Relaxed point defects in MnFe6Co5 (Cmmm)

Each is one defect in a periodic cell, named by the atoms that it adds and removes. Nearby atoms may have rearranged, and its site needn't be the most stable one. Unless it was free, the lattice is the bulk crystal's, which may come from another functional.

Cu in place of one Mn atom (Co30CuFe36Mn5, net moment 172.9 μB), relaxed in r2SCAN:
72
Lattice="-6.0412 -6.0451 5.6935 -6.0412 6.0451 5.6935 -6.0412 6.0451 -5.6935" pbc="T T T"
Co -8.052 4.03 -2.851
Co -4.03 4.03 -2.851
Co -6.041 6.045 -2.851
Fe -8.053 6.045 -1.456
Fe -8.055 2.043 -1.44
Fe -4.027 2.043 -1.44
Fe -10.068 4.004 -1.438
Fe -6.041 4.007 -1.438
Fe -10.068 8.086 -1.438
Mn -8.06 0 0
Mn -4.023 0 0
Cu 0 0 0
Co -10.075 2 0
Co -6.041 2.003 0
Co -2.007 2 0
Co -8.056 4.04 0
Mn -10.068 6.045 0
Mn -6.041 6.045 0
Co -8.056 8.05 0
Fe -10.083 0 1.446
Fe -1.999 0 1.446
Fe -12.082 2.029 1.431
Fe -8.055 2.043 1.44
Fe -4.027 2.043 1.44
Fe -10.068 4.004 1.438
Fe -6.041 4.007 1.438
Fe -10.068 8.086 1.438
Fe -12.082 10.061 1.431
Fe -6.041 0 1.455
Fe -12.082 6.045 1.456
Fe -8.053 6.045 1.456
Co -6.041 -2.02 2.847
Co -8.055 0 2.844
Co -4.027 0 2.844
Co -14.094 2.015 2.842
Co -10.071 2.015 2.842
Co -6.041 2.02 2.847
Co -12.082 4.025 2.846
Co -14.097 6.045 2.85
Co -10.068 6.045 2.85
Co -12.082 8.065 2.846
Co -8.052 4.03 2.851
Co -4.03 4.03 2.851
Co -6.041 6.045 2.851
Fe -10.07 0 4.237
Fe -6.041 0 4.237
Fe -16.124 6.045 4.248
Fe -12.082 6.045 4.238
Fe -8.041 6.045 4.248
Fe -6.041 -4.016 4.263
Fe -8.055 -2.041 4.256
Fe -12.082 2.038 4.256
Fe -8.055 2.041 4.256
Fe -14.097 4.002 4.254
Fe -10.068 4.002 4.254
Fe -6.041 4.016 4.263
Co -10.067 -2.005 5.694
Co -6.041 -2.008 5.694
Mn -8.056 0 5.694
Co -10.067 2.005 5.694
Co -6.041 2.008 5.694
Co -16.116 4.046 5.694
Co -12.082 4.042 5.694
Co -8.049 4.046 5.694
Fe -8.055 -2.041 7.131
Fe -10.07 0 7.15
Fe -12.082 2.038 7.131
Fe -8.055 2.041 7.131
Fe -14.097 4.002 7.133
Fe -10.068 4.002 7.133
Co -14.094 2.015 8.545
Co -10.071 2.015 8.545

Cu in place of one Fe atom (Co30CuFe35Mn6, net moment 173.4 μB), relaxed in r2SCAN:
72
Lattice="-6.0412 -6.0451 5.6935 -6.0412 6.0451 5.6935 -6.0412 6.0451 -5.6935" pbc="T T T"
Co -8.054 4.033 -2.845
Fe -8.06 6.047 -1.452
Fe -8.054 2.047 -1.436
Fe -4.022 2.047 -1.436
Fe -10.068 4.006 -1.441
Fe -6.038 4.001 -1.437
Fe -10.068 8.088 -1.441
Mn -12.079 0.002 -0.001
Co -10.064 2.002 0.003
Co -6.038 2.003 -0.001
Co -2.011 2.002 0.003
Co -8.061 4.051 0.002
Mn -10.108 6.047 0.024
Co -8.061 8.043 0.002
Fe -12.079 2.04 1.437
Fe -8.053 2.044 1.437
Fe -4.022 2.044 1.437
Fe -6.038 4.002 1.437
Fe -12.079 10.054 1.437
Fe -10.067 0.002 1.456
Fe -6.038 0.002 1.453
Fe -2.008 0.002 1.456
Fe -10.083 3.997 1.455
Cu -12.079 6.047 1.48
Fe -8.055 6.047 1.456
Fe -10.083 8.097 1.455
Co -10.063 -2.012 2.848
Co -6.038 -2.017 2.837
Co -8.05 0.002 2.846
Co -4.026 0.002 2.846
Co -14.095 2.016 2.848
Co -10.063 2.016 2.848
Co -6.038 2.021 2.837
Co -8.049 4.026 2.845
Co -4.027 4.026 2.846
Co -12.079 0.002 2.851
Co -12.079 4.005 2.863
Co -14.135 6.047 2.871
Co -10.023 6.047 2.871
Co -12.079 8.089 2.863
Fe -10.057 0.002 4.242
Fe -6.038 0.002 4.218
Fe -16.11 6.047 4.239
Fe -12.079 6.047 4.2
Fe -8.048 6.047 4.239
Fe -6.038 -4.004 4.253
Fe -8.049 -2.039 4.253
Fe -12.079 2.048 4.256
Fe -8.049 2.043 4.253
Fe -14.095 4.002 4.258
Fe -10.063 4.002 4.258
Fe -6.038 4.008 4.253
Co -10.056 -1.994 5.696
Co -6.038 -2.026 5.663
Mn -12.079 0.002 5.692
Mn -8.008 0.002 5.717
Co -10.056 1.997 5.696
Co -6.038 2.03 5.663
Co -16.105 4.047 5.696
Co -12.079 4.046 5.693
Co -8.053 4.047 5.696
Mn -14.085 6.047 5.69
Mn -10.073 6.047 5.69
Fe -8.034 -2.048 7.149
Fe -10.061 0.002 7.15
Fe -12.079 2.047 7.131
Fe -8.034 2.052 7.149
Fe -14.095 4.005 7.131
Fe -10.063 4.005 7.131
Co -12.079 0.002 8.535
Co -14.09 2.023 8.539
Co -10.068 2.023 8.539

Cu in place of one Co atom (Co29CuFe36Mn6, net moment 173.8 μB), relaxed in r2SCAN:
72
Lattice="-6.0412 -6.0451 5.6935 -6.0412 6.0451 5.6935 -6.0412 6.0451 -5.6935" pbc="T T T"
Co -8.052 4.029 -2.846
Fe -8.051 6.046 -1.455
Fe -8.052 2.044 -1.438
Fe -4.024 2.044 -1.438
Fe -10.064 4.004 -1.439
Fe -6.038 4.004 -1.439
Fe -10.066 8.089 -1.438
Mn -8.053 0.003 0.003
Mn -4.023 0.003 0.003
Co -10.065 2.002 0
Co -6.038 2.008 0.005
Co -2.01 2.002 0
Co -12.079 4.047 0.01
Co -8.048 4.045 -0.002
Mn -10.064 6.048 -0.001
Mn -6.038 6.042 0.006
Co -8.052 8.047 0.002
Fe -12.079 2.033 1.433
Fe -8.051 2.044 1.441
Fe -4.025 2.044 1.441
Fe -10.051 4.002 1.43
Fe -6.038 4.005 1.443
Fe -12.079 6.065 1.447
Fe -10.065 8.089 1.441
Fe -12.079 10.049 1.442
Fe -10.066 0.001 1.458
Fe -6.038 0.003 1.459
Fe -2.009 0.001 1.458
Fe -8.052 6.046 1.459
Co -10.065 -2.016 2.848
Co -6.038 -2.015 2.848
Co -12.079 0.001 2.848
Co -8.053 0.003 2.848
Co -4.022 0.003 2.848
Co -14.086 2.024 2.848
Co -10.072 2.024 2.848
Co -6.038 2.02 2.848
Cu -12.078 4.046 2.849
Co -8.05 4.028 2.848
Co -4.025 4.028 2.848
Co -14.087 6.04 2.848
Co -10.07 6.041 2.848
Co -12.079 8.067 2.848
Fe -10.066 0.001 4.238
Fe -6.038 0.003 4.237
Fe -16.106 6.046 4.237
Fe -8.052 6.046 4.237
Fe -12.079 6.066 4.249
Fe -6.038 -4.001 4.255
Fe -8.052 -2.041 4.255
Fe -12.079 2.032 4.264
Fe -8.051 2.044 4.255
Fe -14.106 4.002 4.265
Fe -10.05 4.002 4.266
Fe -6.038 4.005 4.253
Co -10.069 -2 5.691
Mn -8.052 0.003 5.693
Co -10.065 2.002 5.696
Co -6.038 2.008 5.691
Co -16.11 4.045 5.698
Co -12.079 4.048 5.687
Co -8.048 4.045 5.698
Mn -6.038 6.042 5.69
Fe -8.065 -2.043 7.125
Fe -12.079 2.045 7.134
Fe -8.051 2.044 7.134
Fe -14.093 4.004 7.135
Fe -10.065 4.004 7.135
Fe -10.065 0.001 7.152
Co -12.079 0.003 8.541
Co -14.094 2.018 8.541
Co -10.064 2.018 8.541

P in place of one Mn atom (Co30Fe36Mn5P, net moment 172.3 μB), relaxed in r2SCAN:
72
Lattice="-6.0412 -6.0451 5.6935 -6.0412 6.0451 5.6935 -6.0412 6.0451 -5.6935" pbc="T T T"
Co -8.052 4.031 -2.853
Co -4.03 4.031 -2.853
Co -6.041 6.045 -2.841
Fe -8.054 2.041 -1.437
Fe -4.028 2.041 -1.437
Fe -10.067 4.014 -1.437
Fe -6.041 4.009 -1.431
Fe -8.056 6.045 -1.449
Fe -10.067 8.076 -1.437
Mn -8.067 0 0
Mn -4.015 0 0
P 0 0 0
Co -10.077 2.007 0
Co -6.041 2.004 0
Co -2.006 2.007 0
Co -8.059 4.034 0
Mn -10.071 6.045 0
Mn -6.041 6.045 0
Co -8.059 8.056 0
Co -10.077 10.083 0
Fe -10.079 0 1.445
Fe -2.004 0 1.445
Fe -12.082 2.038 1.441
Fe -8.054 2.041 1.437
Fe -4.028 2.041 1.437
Fe -10.067 4.014 1.437
Fe -6.041 4.009 1.431
Fe -8.056 6.045 1.449
Fe -10.067 8.076 1.437
Fe -12.082 10.052 1.441
Fe -6.041 0 1.454
Fe -12.082 6.045 1.452
Co -8.063 0 2.84
Co -4.02 0 2.84
Co -14.094 2.014 2.841
Co -10.071 2.014 2.841
Co -12.082 4.02 2.842
Co -6.041 6.045 2.841
Co -12.082 8.07 2.842
Co -6.041 -2.025 2.851
Co -6.041 2.025 2.851
Co -8.052 4.031 2.853
Co -4.03 4.031 2.853
Co -14.104 6.045 2.854
Co -10.061 6.045 2.854
Fe -10.067 0 4.244
Fe -6.041 0 4.242
Fe -16.12 6.045 4.248
Fe -12.082 6.045 4.239
Fe -8.045 6.045 4.248
Fe -6.041 -4.007 4.252
Fe -8.057 -2.031 4.256
Fe -12.082 2.036 4.262
Fe -8.057 2.031 4.256
Fe -14.096 4.004 4.257
Fe -10.069 4.004 4.257
Fe -6.041 4.007 4.252
Co -10.065 -2.011 5.694
Co -6.041 -2.012 5.694
Mn -8.053 0 5.694
Co -10.065 2.011 5.694
Co -6.041 2.012 5.694
Co -12.082 4.041 5.694
Co -8.047 4.038 5.694
Fe -8.057 -2.031 7.131
Fe -10.067 0 7.143
Fe -12.082 2.036 7.125
Fe -8.057 2.031 7.131
Fe -14.096 4.004 7.13
Fe -10.069 4.004 7.13
Co -14.094 2.014 8.546
Co -10.071 2.014 8.546

P in place of one Fe atom (Co30Fe35Mn6P, net moment 171.7 μB), relaxed in r2SCAN:
72
Lattice="-6.0412 -6.0451 5.6935 -6.0412 6.0451 5.6935 -6.0412 6.0451 -5.6935" pbc="T T T"
Co -8.054 4.034 -2.842
Co -8.054 8.06 -2.842
Fe -8.051 2.044 -1.438
Fe -4.024 2.044 -1.437
Fe -10.065 4.018 -1.428
Fe -6.038 3.994 -1.446
Fe -8.071 6.047 -1.44
Fe -10.065 8.076 -1.429
Mn -8.049 0.002 -0.001
Mn -4.027 0.002 -0.001
Co -10.064 2.001 0
Co -6.038 2.005 -0.001
Co -2.012 2.001 0
Co -12.079 4.033 0.007
Co -8.052 4.043 0.002
Mn -10.111 6.047 0.035
Co -12.079 8.061 0.007
Co -8.052 8.051 0.002
Fe -12.079 2.037 1.444
Fe -8.05 2.039 1.439
Fe -4.026 2.039 1.439
Fe -10.059 3.992 1.435
Fe -6.038 4.007 1.438
Fe -8.06 6.047 1.449
Fe -10.059 8.102 1.435
Fe -12.079 10.057 1.444
Fe -10.064 0.002 1.458
Fe -6.038 0.002 1.453
Fe -2.011 0.002 1.458
P -12.079 6.047 1.454
Co -6.038 -2.015 2.849
Co -8.052 0.002 2.849
Co -4.024 0.002 2.848
Co -6.038 2.019 2.849
Co -12.079 4.044 2.838
Co -8.052 4.026 2.847
Co -4.023 4.026 2.847
Co -14.072 6.047 2.834
Co -10.086 6.047 2.834
Co -12.079 8.05 2.838
Co -10.063 -2.011 2.851
Co -12.079 0.002 2.858
Co -10.063 2.015 2.851
Fe -6.038 0.002 4.23
Fe -12.079 2.055 4.247
Fe -16.091 6.047 4.224
Fe -12.079 6.047 4.237
Fe -8.066 6.047 4.224
Fe -6.038 -3.994 4.261
Fe -8.051 -2.027 4.265
Fe -10.046 0.002 4.254
Fe -8.051 2.031 4.265
Fe -14.092 4.005 4.256
Fe -10.065 4.005 4.256
Fe -6.038 3.998 4.261
Co -10.065 -2.002 5.695
Mn -12.079 0.002 5.689
Mn -8.005 0.002 5.729
Co -10.065 2.006 5.695
Co -16.105 4.048 5.693
Co -12.079 4.044 5.692
Co -8.053 4.048 5.693
Fe -8.057 -2.053 7.129
Fe -10.057 0.002 7.142
Fe -12.079 2.042 7.132
Fe -8.057 2.057 7.129
Fe -14.091 4.01 7.133
Fe -10.067 4.01 7.133
Co -12.079 0.002 8.539
Co -14.094 2.023 8.54
Co -10.064 2.023 8.54
Mn -12.079 0.002 11.38

P in place of one Co atom (Co29Fe36Mn6P, net moment 173.2 μB), relaxed in r2SCAN:
72
Lattice="-6.0412 -6.0451 5.6935 -6.0412 6.0451 5.6935 -6.0412 6.0451 -5.6935" pbc="T T T"
Co -8.058 4.025 -2.844
Co -4.025 4.025 -2.844
Co -8.053 8.056 -2.846
Fe -8.053 2.036 -1.439
Fe -4.029 2.036 -1.439
Fe -10.065 3.997 -1.448
Fe -6.041 4.012 -1.433
Fe -8.065 6.041 -1.446
Fe -10.069 8.077 -1.435
Mn -8.061 -0.001 0
Mn -4.021 -0.001 0
Co -10.065 1.999 0
Co -6.041 2.009 0
Co -2.018 1.999 0
Co -8.06 4.035 0
Mn -10.122 6.003 0
Mn -6.041 6.044 0
Co -8.067 8.036 0
Fe -6.041 0.004 1.44
Fe -12.082 2.05 1.43
Fe -8.053 2.036 1.439
Fe -4.029 2.036 1.439
Fe -10.065 3.997 1.448
Fe -6.041 4.012 1.433
Fe -8.065 6.041 1.446
Fe -10.069 8.077 1.435
Fe -12.082 10.051 1.439
Fe -10.07 -0.004 1.457
Fe -2.013 -0.004 1.457
Fe -12.082 6.086 1.499
Co -6.041 -2.016 2.835
Co -12.082 0.002 2.848
Co -8.057 -0.004 2.84
Co -4.025 -0.004 2.84
Co -10.071 2.011 2.848
Co -6.041 2.023 2.841
Co -8.058 4.025 2.844
Co -4.025 4.025 2.844
Co -8.053 8.056 2.846
Co -12.082 4.029 2.859
Co -14.098 6.041 2.854
Co -10.066 6.041 2.854
Co -12.082 8.068 2.852
Fe -8.059 -2.048 4.245
Fe -10.058 -0.004 4.247
Fe -6.041 0.041 4.194
Fe -16.111 6.041 4.237
Fe -8.054 6.041 4.237
Fe -6.041 -3.995 4.264
Fe -12.082 2.035 4.258
Fe -8.055 2.032 4.258
Fe -14.1 4 4.261
Fe -10.065 4 4.261
Fe -6.041 4.006 4.255
Fe -12.082 6.049 4.254
Mn -6.041 -6.038 5.694
Co -10.064 -2.01 5.694
P -6.041 -1.819 5.694
Mn -8.002 -0.043 5.694
Co -10.057 1.991 5.694
Co -6.041 2.016 5.694
Co -16.113 4.037 5.694
Co -12.082 4.034 5.694
Co -8.052 4.037 5.694
Fe -8.059 -2.048 7.142
Fe -10.058 -0.004 7.14
Fe -12.082 2.035 7.129
Fe -8.055 2.032 7.129
Fe -14.1 4 7.126
Fe -10.065 4 7.126
Co -12.082 0.002 8.539
Co -10.071 2.011 8.539

Ni in place of one Mn atom (Co30Fe36Mn5Ni, net moment 174.3 μB), relaxed in r2SCAN:
72
Lattice="-6.0412 -6.0451 5.6935 -6.0412 6.0451 5.6935 -6.0412 6.0451 -5.6935" pbc="T T T"
Co -8.052 4.03 -2.852
Co -4.03 4.03 -2.852
Co -6.041 6.045 -2.858
Fe -8.051 6.045 -1.457
Fe -8.056 2.042 -1.437
Fe -4.026 2.042 -1.437
Fe -10.067 4.006 -1.436
Fe -6.041 4.01 -1.437
Fe -10.067 8.084 -1.436
Mn -8.061 0 0
Mn -4.022 0 0
Ni 0 0 0
Co -10.079 1.998 0
Co -6.041 2.005 0
Co -2.003 1.998 0
Co -8.056 4.039 0
Mn -10.067 6.045 0
Mn -6.041 6.045 0
Co -8.056 8.051 0
Fe -10.077 0 1.446
Fe -2.006 0 1.446
Fe -12.082 2.033 1.434
Fe -8.056 2.042 1.437
Fe -4.026 2.042 1.437
Fe -10.067 4.006 1.436
Fe -6.041 4.01 1.437
Fe -10.067 8.084 1.436
Fe -12.082 10.057 1.434
Fe -6.041 0 1.455
Fe -12.082 6.045 1.455
Fe -8.051 6.045 1.457
Co -6.041 -2.022 2.849
Co -8.057 0 2.842
Co -4.025 0 2.842
Co -14.093 2.015 2.841
Co -10.071 2.015 2.841
Co -6.041 2.022 2.849
Co -12.082 4.023 2.845
Co -12.082 8.067 2.845
Co -8.052 4.03 2.852
Co -4.03 4.03 2.852
Co -14.099 6.045 2.851
Co -10.066 6.045 2.851
Co -6.041 6.045 2.858
Fe -10.073 0 4.237
Fe -6.041 0 4.238
Fe -16.118 6.045 4.248
Fe -12.082 6.045 4.239
Fe -8.047 6.045 4.248
Fe -6.041 -4.012 4.259
Fe -8.056 -2.039 4.258
Fe -12.082 2.035 4.256
Fe -8.056 2.039 4.258
Fe -14.097 4.003 4.257
Fe -10.068 4.003 4.257
Fe -6.041 4.012 4.259
Co -10.068 -2.006 5.694
Co -6.041 -2.011 5.694
Mn -8.056 0 5.694
Co -10.068 2.006 5.694
Co -6.041 2.011 5.694
Co -16.12 4.047 5.694
Co -12.082 4.04 5.694
Co -8.045 4.047 5.694
Fe -8.056 -2.039 7.129
Fe -12.082 2.035 7.131
Fe -8.056 2.039 7.129
Fe -14.097 4.003 7.13
Fe -10.068 4.003 7.13
Fe -10.073 0 7.15
Co -14.093 2.015 8.546
Co -10.071 2.015 8.546

Ni in place of one Fe atom (Co30Fe35Mn6Ni, net moment 174.5 μB), relaxed in r2SCAN:
72
Lattice="-6.0412 -6.0451 5.6935 -6.0412 6.0451 5.6935 -6.0412 6.0451 -5.6935" pbc="T T T"
Co -8.052 4.031 -2.845
Fe -8.053 2.044 -1.437
Fe -4.023 2.044 -1.436
Fe -10.071 4.003 -1.438
Fe -6.038 4.001 -1.437
Fe -8.063 6.047 -1.449
Fe -10.071 8.091 -1.438
Mn -12.079 0.002 -0.002
Mn -4.032 0.002 -0.003
Co -10.065 2.003 0.003
Co -6.038 2.004 -0.002
Co -2.011 2.003 0.003
Co -8.062 4.051 0.002
Mn -10.124 6.047 0.035
Co -8.062 8.043 0.002
Fe -12.079 2.038 1.437
Fe -8.053 2.042 1.437
Fe -4.023 2.042 1.437
Fe -6.038 4.002 1.434
Ni -12.079 6.047 1.449
Fe -12.079 10.056 1.437
Fe -10.066 0.002 1.457
Fe -6.038 0.002 1.454
Fe -2.009 0.002 1.457
Fe -10.077 4 1.454
Fe -8.056 6.047 1.457
Fe -10.077 8.094 1.454
Co -10.065 -2.014 2.849
Co -6.038 -2.017 2.841
Co -14.093 2.018 2.849
Co -10.065 2.018 2.849
Co -6.038 2.021 2.841
Co -12.079 4.022 2.846
Co -8.049 4.027 2.845
Co -4.026 4.027 2.845
Co -12.079 8.072 2.846
Co -12.079 0.002 2.853
Co -8.05 0.002 2.851
Co -4.026 0.002 2.851
Co -14.118 6.047 2.864
Co -10.04 6.047 2.865
Fe -10.053 0.002 4.245
Fe -6.037 0.002 4.224
Fe -16.105 6.047 4.238
Fe -12.079 6.047 4.205
Fe -8.053 6.047 4.238
Fe -6.038 -4.008 4.25
Fe -8.046 -2.042 4.256
Fe -12.079 2.048 4.257
Fe -8.046 2.046 4.256
Fe -14.094 4.005 4.257
Fe -10.064 4.005 4.257
Fe -6.038 4.012 4.25
Co -10.055 -1.994 5.695
Co -6.038 -2.022 5.679
Mn -12.079 0.002 5.689
Mn -7.993 0.002 5.728
Co -10.055 1.998 5.696
Co -6.038 2.026 5.679
Co -16.106 4.046 5.697
Co -12.079 4.044 5.691
Co -8.052 4.046 5.697
Mn -14.084 6.047 5.691
Fe -8.039 -2.045 7.147
Fe -10.061 0.002 7.15
Fe -12.079 2.047 7.128
Fe -8.039 2.049 7.147
Fe -14.094 4.007 7.13
Fe -10.064 4.007 7.13
Co -12.079 0.002 8.536
Co -14.091 2.022 8.539
Co -10.067 2.022 8.538

Ni in place of one Co atom (Co29Fe36Mn6Ni, net moment 175.1 μB), relaxed in r2SCAN:
72
Lattice="-6.0412 -6.0451 5.6935 -6.0412 6.0451 5.6935 -6.0412 6.0451 -5.6935" pbc="T T T"
Co -8.054 4.027 -2.848
Co -4.029 4.027 -2.848
Co -6.041 6.043 -2.845
Fe -8.059 6.046 -1.452
Fe -8.056 2.041 -1.437
Fe -4.027 2.041 -1.437
Fe -10.052 4.004 -1.45
Fe -6.041 4.005 -1.437
Fe -10.069 8.084 -1.435
Mn -8.056 0.001 0
Mn -4.026 0.001 0
Mn 0 -0.001 0
Co -10.077 2.011 0
Co -6.041 2.002 0
Co -8.054 4.042 0
Mn -10.079 6.036 0
Co -8.055 8.049 0
Fe -12.082 2.024 1.449
Fe -8.056 2.041 1.437
Fe -4.027 2.041 1.437
Fe -10.052 4.004 1.45
Fe -6.041 4.005 1.437
Fe -10.069 8.084 1.435
Fe -12.082 10.048 1.438
Fe -10.068 0.001 1.456
Fe -6.041 -0.002 1.454
Fe -2.014 0.001 1.456
Fe -8.059 6.046 1.452
Fe -12.082 6.063 1.469
Co -8.055 0.001 2.846
Co -4.028 0.001 2.846
Co -14.097 2.017 2.848
Co -10.068 2.017 2.848
Co -6.041 2.02 2.845
Co -12.082 4.028 2.833
Co -8.054 4.027 2.848
Co -4.029 4.027 2.848
Co -14.096 6.046 2.847
Co -10.069 6.046 2.847
Co -6.041 6.043 2.845
Co -12.082 8.065 2.848
Co -6.041 -2.017 2.86
Fe -6.041 -4.021 4.245
Fe -8.071 -2.042 4.244
Fe -10.065 0.001 4.242
Fe -6.041 0.018 4.225
Fe -16.11 6.046 4.238
Fe -12.082 6.044 4.239
Fe -8.055 6.046 4.238
Fe -12.082 2.044 4.255
Fe -8.055 2.038 4.259
Fe -14.095 4.004 4.256
Fe -10.07 4.004 4.256
Fe -6.041 4.003 4.256
Co -8.047 -4.034 5.694
Co -10.069 -2.003 5.694
Ni -6.041 -2.013 5.694
Mn -12.082 0.002 5.694
Mn -8.045 -0.009 5.694
Co -10.069 2.003 5.694
Co -6.041 2.005 5.694
Co -16.11 4.043 5.694
Co -12.082 4.042 5.694
Co -8.055 4.043 5.694
Fe -8.071 -2.042 7.143
Fe -10.065 0.001 7.145
Fe -12.082 2.044 7.132
Fe -8.055 2.038 7.128
Fe -14.095 4.004 7.131
Fe -10.07 4.004 7.131
Co -14.097 2.017 8.539
Co -10.068 2.017 8.539

Mo in place of one Mn atom (Co30Fe36Mn5Mo, net moment 171.2 μB), relaxed in r2SCAN:
72
Lattice="-6.0412 -6.0451 5.6935 -6.0412 6.0451 5.6935 -6.0412 6.0451 -5.6935" pbc="T T T"
Co -8.053 4.028 -2.845
Fe -8.054 6.047 -1.453
Fe -8.051 2.043 -1.435
Fe -4.024 2.043 -1.435
Fe -10.064 4.01 -1.436
Fe -6.038 4.005 -1.434
Fe -10.065 8.084 -1.436
Mo -12.079 0.002 0.001
Mn -8.054 0.002 0.001
Mn -4.022 0.002 0.001
Co -10.056 2.02 0.001
Co -6.038 2.005 0.001
Co -2.019 2.02 0.001
Co -12.079 4.043 0.001
Co -8.049 4.045 0.001
Mn -10.063 6.047 0.001
Co -8.049 8.049 0.001
Co -12.079 8.051 0.001
Fe -8.051 2.043 1.438
Fe -4.024 2.043 1.438
Fe -10.064 4.01 1.438
Fe -6.038 4.005 1.437
Fe -10.064 8.084 1.438
Fe -10.046 0.002 1.468
Fe -6.038 0.002 1.451
Fe -2.029 0.002 1.468
Fe -12.079 2.064 1.456
Fe -12.08 6.047 1.451
Fe -8.054 6.047 1.456
Fe -12.079 10.03 1.456
Co -10.064 -2.017 2.848
Co -6.038 -2.008 2.842
Co -14.094 2.021 2.848
Co -10.064 2.021 2.848
Co -6.038 2.011 2.842
Co -8.053 4.028 2.848
Co -14.084 6.047 2.846
Co -10.074 6.047 2.845
Co -12.079 0.002 2.864
Co -8.043 0.002 2.85
Co -4.032 0.002 2.851
Co -12.079 4.038 2.854
Co -12.079 8.056 2.854
Fe -6.038 -3.981 4.24
Fe -10.062 0.002 4.241
Fe -6.038 0.002 4.245
Fe -6.038 3.985 4.24
Fe -16.087 6.047 4.228
Fe -12.079 6.047 4.245
Fe -8.071 6.047 4.228
Fe -8.052 -2.035 4.258
Fe -12.079 2.044 4.259
Fe -8.052 2.038 4.258
Fe -14.092 4.006 4.258
Fe -10.066 4.006 4.258
Co -10.068 -2 5.695
Mn -12.079 0.002 5.695
Mn -8.054 0.002 5.695
Co -10.068 2.004 5.695
Co -16.097 4.029 5.695
Co -12.079 4.044 5.695
Co -8.061 4.029 5.695
Fe -8.052 -2.034 7.131
Fe -10.062 0.002 7.149
Fe -12.079 2.044 7.13
Fe -8.052 2.038 7.131
Fe -14.092 4.006 7.131
Fe -10.066 4.006 7.131
Co -10.064 -2.017 8.541
Co -12.079 0.002 8.526
Co -14.094 2.021 8.541
Co -10.064 2.021 8.541

Mo in place of one Fe atom (Co30Fe35Mn6Mo, net moment 170.2 μB), relaxed in r2SCAN:
72
Lattice="-6.0412 -6.0451 5.6935 -6.0412 6.0451 5.6935 -6.0412 6.0451 -5.6935" pbc="T T T"
Mn -6.041 6.045 -5.688
Co -8.055 4.031 -2.843
Co -6.041 6.045 -2.837
Co -8.055 8.059 -2.843
Fe -8.06 2.045 -1.433
Fe -4.022 2.045 -1.433
Fe -10.069 4.011 -1.436
Fe -6.041 4.017 -1.428
Fe -8.071 6.045 -1.443
Fe -10.069 8.079 -1.436
Mn -8.053 0 -0.001
Mn -4.029 0 -0.001
Co -10.069 2 -0.001
Co -6.041 2.005 0.001
Co -2.014 2 -0.001
Co -8.057 4.04 0.002
Mn -10.09 6.045 0.007
Mn -6.041 6.045 0.004
Co -8.057 8.05 0.002
Fe -12.082 2.027 1.439
Fe -8.054 2.037 1.438
Fe -4.028 2.037 1.438
Fe -10.057 3.998 1.433
Fe -6.041 4.004 1.434
Mo -12.082 6.045 1.381
Fe -8.066 6.045 1.449
Fe -10.057 8.092 1.433
Fe -12.082 10.063 1.439
Fe -10.069 0 1.458
Fe -6.041 0 1.455
Fe -2.013 0 1.458
Co -6.041 -2.022 2.845
Co -8.055 0 2.844
Co -4.027 0 2.844
Co -6.041 2.022 2.845
Co -8.055 4.027 2.844
Co -4.027 4.027 2.844
Co -6.041 6.045 2.835
Co -10.069 -2.014 2.851
Co -10.069 2.014 2.851
Co -12.082 3.999 2.863
Co -14.125 6.045 2.879
Co -10.04 6.045 2.879
Co -12.082 8.091 2.863
Fe -6.041 -4.024 4.242
Fe -6.041 0 4.22
Fe -6.041 4.024 4.242
Fe -16.119 6.045 4.242
Fe -12.082 6.045 4.248
Fe -8.046 6.045 4.242
Fe -8.054 -2.034 4.257
Fe -10.053 0 4.25
Fe -12.082 2.028 4.266
Fe -8.054 2.034 4.257
Fe -14.101 4 4.261
Fe -10.064 4 4.261
Co -6.041 -2.065 5.665
Co -10.067 -2.005 5.695
Mn -8.033 0 5.701
Co -10.067 2.005 5.695
Co -6.041 2.065 5.665
Co -16.11 4.045 5.693
Co -12.082 4.04 5.695
Co -8.055 4.045 5.693
Fe -8.067 -2.047 7.127
Fe -10.058 0 7.143
Fe -12.082 2.041 7.128
Fe -8.067 2.047 7.127
Fe -14.095 4.008 7.132
Fe -10.07 4.008 7.132
Co -14.096 2.019 8.537
Co -10.069 2.019 8.537
